Relaxed structures from a DFT study of HF adsorbed on Rh(111) precovered with 13.9 F per nm²

They can include metastable forms and reference structures, such as a clean host or a free molecule. Learned potentials proposed many of the starting structures, and made any amorphous part.

A slab (F15HRh64), relaxed in rev-vdW-DF2 with the first 32 atoms held:
80
Lattice="10.7803 0 0 -5.3901 9.336 0 0 0 22.5" pbc="T T F"
Rh 0 1.556 6
Rh 2.695 1.556 6
Rh 5.39 1.556 6
Rh 8.085 1.556 6
Rh -1.347 3.89 6
Rh 1.347 3.89 6
Rh 4.043 3.89 6
Rh 6.738 3.89 6
Rh -2.695 6.224 6
Rh 0 6.224 6
Rh 2.695 6.224 6
Rh 5.39 6.224 6
Rh -4.043 8.558 6
Rh -1.348 8.558 6
Rh 1.348 8.558 6
Rh 4.043 8.558 6
Rh 1.347 0.778 8.2
Rh 4.043 0.778 8.2
Rh 6.738 0.778 8.2
Rh 9.433 0.778 8.2
Rh 0 3.112 8.2
Rh 2.695 3.112 8.2
Rh 5.39 3.112 8.2
Rh 8.085 3.112 8.2
Rh -1.347 5.446 8.2
Rh 1.347 5.446 8.2
Rh 4.043 5.446 8.2
Rh 6.738 5.446 8.2
Rh -2.695 7.78 8.2
Rh 0 7.78 8.2
Rh 2.695 7.78 8.2
Rh 5.39 7.78 8.2
Rh 2.652 0.024 10.422
Rh 5.341 0.022 10.407
Rh 8.032 0.022 10.399
Rh 10.756 0.035 10.358
Rh 1.305 2.337 10.358
Rh 3.994 2.339 10.371
Rh 6.683 2.362 10.402
Rh 9.385 2.361 10.403
Rh -0.046 4.703 10.399
Rh 2.65 4.685 10.38
Rh 5.338 4.698 10.396
Rh 8.033 4.701 10.402
Rh -1.392 7.033 10.407
Rh 1.297 7.031 10.414
Rh 4.005 7.032 10.379
Rh 6.708 7.041 10.371
Rh 8.102 1.531 12.55
Rh -1.317 3.888 12.55
Rh 1.356 3.885 12.484
Rh 4.022 3.936 12.515
Rh 2.718 6.21 12.546
Rh 5.34 6.218 12.515
Rh 4.051 8.553 12.484
Rh 0.025 1.541 12.576
Rh 2.715 1.587 12.565
Rh 5.398 1.555 12.559
Rh 6.717 3.901 12.566
Rh -2.691 6.217 12.559
Rh 0.067 6.188 12.584
Rh -4.059 8.525 12.565
Rh 1.412 8.518 12.584
Rh -1.336 8.551 12.562
F 9.952 0.351 14.138
F 1.896 0.461 14.133
F 4.601 0.478 14.136
F 5.945 2.789 14.128
F 8.652 2.784 14.12
F 0.629 2.875 14.138
F 3.238 2.939 14.136
F 7.295 5.127 14.128
F -2.157 7.445 14.136
F 5.811 7.395 14.136
F 0.528 7.475 14.149
F 7.34 0.395 14.16
F -0.715 5.116 14.16
F 2.718 6.212 14.513
F 4.775 5.022 14.988
H 3.936 5.508 15.038

A slab (F15HRh64), relaxed in rev-vdW-DF2 with the first 32 atoms held:
80
Lattice="10.7803 0 0 -5.3901 9.336 0 0 0 22.5" pbc="T T F"
Rh 0 1.556 6
Rh 2.695 1.556 6
Rh 5.39 1.556 6
Rh 8.085 1.556 6
Rh -1.347 3.89 6
Rh 1.347 3.89 6
Rh 4.043 3.89 6
Rh 6.738 3.89 6
Rh -2.695 6.224 6
Rh 0 6.224 6
Rh 2.695 6.224 6
Rh 5.39 6.224 6
Rh -4.043 8.558 6
Rh -1.348 8.558 6
Rh 1.348 8.558 6
Rh 4.043 8.558 6
Rh 1.347 0.778 8.2
Rh 4.043 0.778 8.2
Rh 6.738 0.778 8.2
Rh 9.433 0.778 8.2
Rh 0 3.112 8.2
Rh 2.695 3.112 8.2
Rh 5.39 3.112 8.2
Rh 8.085 3.112 8.2
Rh -1.347 5.446 8.2
Rh 1.347 5.446 8.2
Rh 4.043 5.446 8.2
Rh 6.738 5.446 8.2
Rh -2.695 7.78 8.2
Rh 0 7.78 8.2
Rh 2.695 7.78 8.2
Rh 5.39 7.78 8.2
Rh 1.361 2.301 10.361
Rh 4.021 2.302 10.358
Rh 6.729 2.28 10.39
Rh 9.436 2.281 10.391
Rh -0.005 4.609 10.406
Rh 2.691 4.617 10.414
Rh 5.39 4.609 10.407
Rh 8.081 4.602 10.41
Rh -1.345 6.945 10.402
Rh 1.353 6.94 10.405
Rh 4.036 6.939 10.405
Rh 6.734 6.946 10.399
Rh -2.696 9.285 10.402
Rh -0.015 9.294 10.363
Rh 2.695 9.28 10.393
Rh 5.4 9.292 10.366
Rh -0.002 1.541 12.498
Rh 5.382 1.539 12.491
Rh 8.082 1.495 12.543
Rh 1.355 8.598 12.516
Rh 4.029 8.596 12.52
Rh 2.689 1.58 12.572
Rh -1.368 3.857 12.568
Rh 1.331 3.899 12.563
Rh 4.05 3.896 12.559
Rh 6.748 3.853 12.579
Rh -2.696 6.264 12.55
Rh 0.008 6.254 12.557
Rh 2.695 6.298 12.599
Rh 5.384 6.252 12.555
Rh -4.074 8.6 12.555
Rh -1.32 8.599 12.559
F 1.232 1.433 14.148
F 4.167 1.439 14.146
F -0.049 3.691 14.145
F 5.437 3.703 14.148
F 2.695 3.755 14.136
F -1.328 6.137 14.13
F 1.348 6.103 14.149
F 4.046 6.103 14.146
F 6.721 6.142 14.13
F -2.693 8.468 14.132
F 8.087 3.874 14.157
F 0.133 8.525 14.158
F 5.268 8.519 14.156
F 8.043 1.389 14.505
F 2.71 8.338 15.005
H 2.684 9.306 15.053

A slab (F15HRh64), relaxed in rev-vdW-DF2 with the first 32 atoms held:
80
Lattice="10.7803 0 0 -5.3901 9.336 0 0 0 22.5" pbc="T T F"
Rh 0 1.556 6
Rh 2.695 1.556 6
Rh 5.39 1.556 6
Rh 8.085 1.556 6
Rh -1.347 3.89 6
Rh 1.347 3.89 6
Rh 4.043 3.89 6
Rh 6.738 3.89 6
Rh -2.695 6.224 6
Rh 0 6.224 6
Rh 2.695 6.224 6
Rh 5.39 6.224 6
Rh -4.043 8.558 6
Rh -1.348 8.558 6
Rh 1.348 8.558 6
Rh 4.043 8.558 6
Rh 1.347 0.778 8.2
Rh 4.043 0.778 8.2
Rh 6.738 0.778 8.2
Rh 9.433 0.778 8.2
Rh 0 3.112 8.2
Rh 2.695 3.112 8.2
Rh 5.39 3.112 8.2
Rh 8.085 3.112 8.2
Rh -1.347 5.446 8.2
Rh 1.347 5.446 8.2
Rh 4.043 5.446 8.2
Rh 6.738 5.446 8.2
Rh -2.695 7.78 8.2
Rh 0 7.78 8.2
Rh 2.695 7.78 8.2
Rh 5.39 7.78 8.2
Rh 2.643 0.031 10.406
Rh 5.342 0.005 10.365
Rh 8.033 0.002 10.361
Rh 10.723 0.031 10.402
Rh 1.294 2.367 10.4
Rh 3.992 2.368 10.405
Rh 6.689 2.359 10.385
Rh 9.383 2.362 10.387
Rh -0.02 4.71 10.364
Rh 2.645 4.702 10.409
Rh 5.333 4.697 10.399
Rh 8.058 4.708 10.358
Rh -1.398 7.034 10.414
Rh 1.296 7.03 10.422
Rh 3.993 7.028 10.407
Rh 6.687 7.03 10.396
Rh 2.715 1.554 12.547
Rh 5.409 1.579 12.501
Rh 8.058 1.605 12.504
Rh -1.368 3.88 12.494
Rh 6.772 3.86 12.516
Rh 5.417 6.186 12.54
Rh 4.046 8.563 12.549
Rh -0.025 1.57 12.555
Rh 1.36 3.878 12.552
Rh 4.117 3.869 12.585
Rh -2.689 6.175 12.555
Rh 0 6.189 12.578
Rh 2.721 6.212 12.576
Rh -4.032 8.534 12.562
Rh -1.306 8.571 12.57
Rh 1.377 8.593 12.564
F 1.888 0.464 14.124
F 4.65 0.516 14.129
F 9.918 0.527 14.135
F 7.304 0.654 14.141
F 0.49 2.79 14.139
F 3.272 2.78 14.149
F -0.831 5.021 14.138
F 1.932 5.102 14.143
F -2.128 7.436 14.13
F 5.955 7.433 14.138
F 0.585 7.464 14.138
F 3.277 7.46 14.143
F 4.68 5.014 14.239
F 7.329 4.954 14.167
F 5.978 2.858 15.187
H 5.539 3.692 15.276

A slab (F15HRh64), relaxed in rev-vdW-DF2 with the first 32 atoms held:
80
Lattice="10.7803 0 0 -5.3901 9.336 0 0 0 22.5" pbc="T T F"
Rh 0 1.556 6
Rh 2.695 1.556 6
Rh 5.39 1.556 6
Rh 8.085 1.556 6
Rh -1.347 3.89 6
Rh 1.347 3.89 6
Rh 4.043 3.89 6
Rh 6.738 3.89 6
Rh -2.695 6.224 6
Rh 0 6.224 6
Rh 2.695 6.224 6
Rh 5.39 6.224 6
Rh -4.043 8.558 6
Rh -1.348 8.558 6
Rh 1.348 8.558 6
Rh 4.043 8.558 6
Rh 1.347 0.778 8.2
Rh 4.043 0.778 8.2
Rh 6.738 0.778 8.2
Rh 9.433 0.778 8.2
Rh 0 3.112 8.2
Rh 2.695 3.112 8.2
Rh 5.39 3.112 8.2
Rh 8.085 3.112 8.2
Rh -1.347 5.446 8.2
Rh 1.347 5.446 8.2
Rh 4.043 5.446 8.2
Rh 6.738 5.446 8.2
Rh -2.695 7.78 8.2
Rh 0 7.78 8.2
Rh 2.695 7.78 8.2
Rh 5.39 7.78 8.2
Rh 2.65 0.027 10.411
Rh 5.352 0.001 10.362
Rh 8.036 0.028 10.403
Rh 10.73 0.027 10.4
Rh 3.998 2.344 10.363
Rh 1.3 2.364 10.4
Rh 6.69 2.354 10.387
Rh 9.376 2.367 10.407
Rh -0.049 4.697 10.403
Rh 2.647 4.702 10.403
Rh 5.346 4.694 10.393
Rh 8.045 4.7 10.387
Rh -1.367 7.036 10.362
Rh 1.305 7.027 10.413
Rh 3.989 7.027 10.403
Rh 6.707 7.036 10.363
Rh 5.38 1.561 12.489
Rh 4.084 3.882 12.516
Rh 6.692 3.917 12.542
Rh -2.704 6.231 12.489
Rh 5.419 6.194 12.515
Rh 0.034 1.537 12.555
Rh 2.748 1.567 12.56
Rh 8.065 1.583 12.572
Rh -1.38 3.894 12.572
Rh 1.375 3.882 12.553
Rh 0.003 6.211 12.561
Rh 2.758 6.189 12.596
Rh -4.025 8.508 12.559
Rh -1.329 8.548 12.582
Rh 4.064 8.539 12.553
Rh 1.361 8.563 12.561
F 1.952 0.43 14.128
F 10.031 0.413 14.128
F 7.276 0.518 14.143
F 4.68 0.553 14.146
F 0.615 2.778 14.128
F -0.853 5.112 14.143
F 1.924 5.111 14.144
F -2.18 7.343 14.145
F 3.275 7.449 14.144
F 0.565 7.455 14.135
F 8.749 2.729 14.151
F 3.399 2.843 14.153
F 5.976 7.304 14.153
F 6.603 3.975 14.506
H 5.378 4.678 15.031
F 4.536 5.159 14.977
